Relaxed surfaces of LaNiBC (P4/nmm)

Miller indices refer to the conventional cell with roughly a = 3.8 Å, c = 7.5 Å. A slab's termination, or an adsorbate's site, needn't be the most stable one. Unless it was free, the lattice is the bulk crystal's, which may come from another functional.

A (001) slab (2 B, 2 C, 2 La and 2 Ni atoms), relaxed in RPBE:
8
Lattice="3.8446 0 0 0 3.8446 0 0 0 20.713" pbc="T T F"
La 0.961 0.961 7.866
C 2.883 2.883 7.87
B 2.883 2.883 9.363
Ni 2.883 0.961 10.356
Ni 0.961 2.883 10.356
B 0.961 0.961 11.35
C 0.961 0.961 12.843
La 2.883 2.883 12.847

A (001) slab with N added as an adsorbate (4 B, 4 C, 4 La, 1 N and 4 Ni atoms), relaxed in RPBE with the first 10 atoms held:
17
Lattice="3.8446 3.8446 0 -3.8446 3.8446 0 0 0 20.713" pbc="T T F"
La 0.961 0.961 6.616
C -0.961 2.883 6.62
C 2.883 2.883 6.62
La 0.961 4.806 6.616
B -0.961 2.883 8.113
B 2.883 2.883 8.113
Ni -0.961 0.961 9.106
Ni -2.883 2.883 9.106
Ni 0.961 2.883 9.106
Ni -0.961 4.806 9.106
B 0.961 0.961 9.964
B 0.961 4.806 10.06
C 0.964 0.964 11.43
La -0.958 2.887 11.63
La 2.885 2.885 11.63
C 0.967 4.811 11.56
N 0.973 0.973 12.709

A (001) slab with O added as an adsorbate (4 B, 4 C, 4 La, 4 Ni and 1 O atoms), relaxed in RPBE with the first 10 atoms held:
17
Lattice="3.8446 3.8446 0 -3.8446 3.8446 0 0 0 20.713" pbc="T T F"
La 0.961 0.961 6.616
C -0.961 2.883 6.62
C 2.883 2.883 6.62
La 0.961 4.806 6.616
B -0.961 2.883 8.113
B 2.883 2.883 8.113
Ni -0.961 0.961 9.106
Ni -2.883 2.883 9.106
Ni 0.961 2.883 9.106
Ni -0.961 4.806 9.106
B 0.961 4.804 10.032
B 0.961 1.003 10.103
C 0.961 4.844 11.518
La -0.915 2.845 11.586
La 2.838 2.845 11.586
C -2.883 4.676 11.629
O 0.961 1.689 12.719
